Relaxed structures from a DFT study of gaseous Mo(CO)(PMe3); name: carbonyl(trimethylphosphine)molybdenum

They can include metastable forms and fragments. An ion may have rearranged or come apart. Learned potentials proposed many of the starting structures.

The neutral form of Mo(CO)(PMe3) (4 C, 9 H, 1 Mo, 1 O and 1 P atoms, triplet), relaxed in ωB97X-D3(BJ):
16
pbc="F F F"
Mo -2.419 0.361 1.091
C -1.199 1.329 2.083
O -0.348 1.919 2.662
C 0.409 1.34 -0.719
P -0.442 -0.134 -0.068
C 0.836 -0.915 0.969
C -0.445 -1.233 -1.536
H 0.621 2.02 0.118
H -0.249 1.858 -1.431
H 1.348 1.066 -1.224
H 1.052 -0.252 1.818
H 1.758 -1.098 0.395
H 0.457 -1.87 1.36
H -0.838 -2.221 -1.252
H -1.105 -0.81 -2.308
H 0.565 -1.358 -1.957

The cation of Mo(CO)(PMe3) (4 C, 9 H, 1 Mo, 1 O and 1 P atoms, charge +1, sextet), relaxed in ωB97X-D3(BJ):
16
pbc="F F F"
Mo -1.302 0.992 1.713
C -2.53 1.929 3.328
O -3.148 2.401 4.14
C 0.92 1.118 -1.233
P 0.108 -0.083 -0.142
C 1.454 -1.132 0.475
C -0.842 -1.154 -1.257
H 1.592 1.763 -0.649
H 0.166 1.75 -1.724
H 1.506 0.596 -2.005
H 2.138 -0.538 1.099
H 2.019 -1.561 -0.367
H 1.043 -1.95 1.084
H -1.305 -1.973 -0.687
H -1.637 -0.575 -1.748
H -0.183 -1.582 -2.027

The anion of Mo(CO)(PMe3) (4 C, 9 H, 1 Mo, 1 O and 1 P atoms, charge -1, doublet), relaxed in ωB97X-D3(BJ):
16
pbc="F F F"
Mo -2.46 0.369 1.076
C -1.197 1.317 2.025
O -0.31 1.907 2.588
C 0.419 1.327 -0.72
P -0.483 -0.116 -0.037
C 0.828 -0.901 0.976
C -0.438 -1.23 -1.511
H 0.625 2.021 0.107
H -0.229 1.837 -1.448
H 1.362 1.031 -1.209
H 1.041 -0.241 1.829
H 1.749 -1.077 0.395
H 0.451 -1.859 1.364
H -0.839 -2.215 -1.224
H -1.097 -0.814 -2.29
H 0.579 -1.355 -1.92
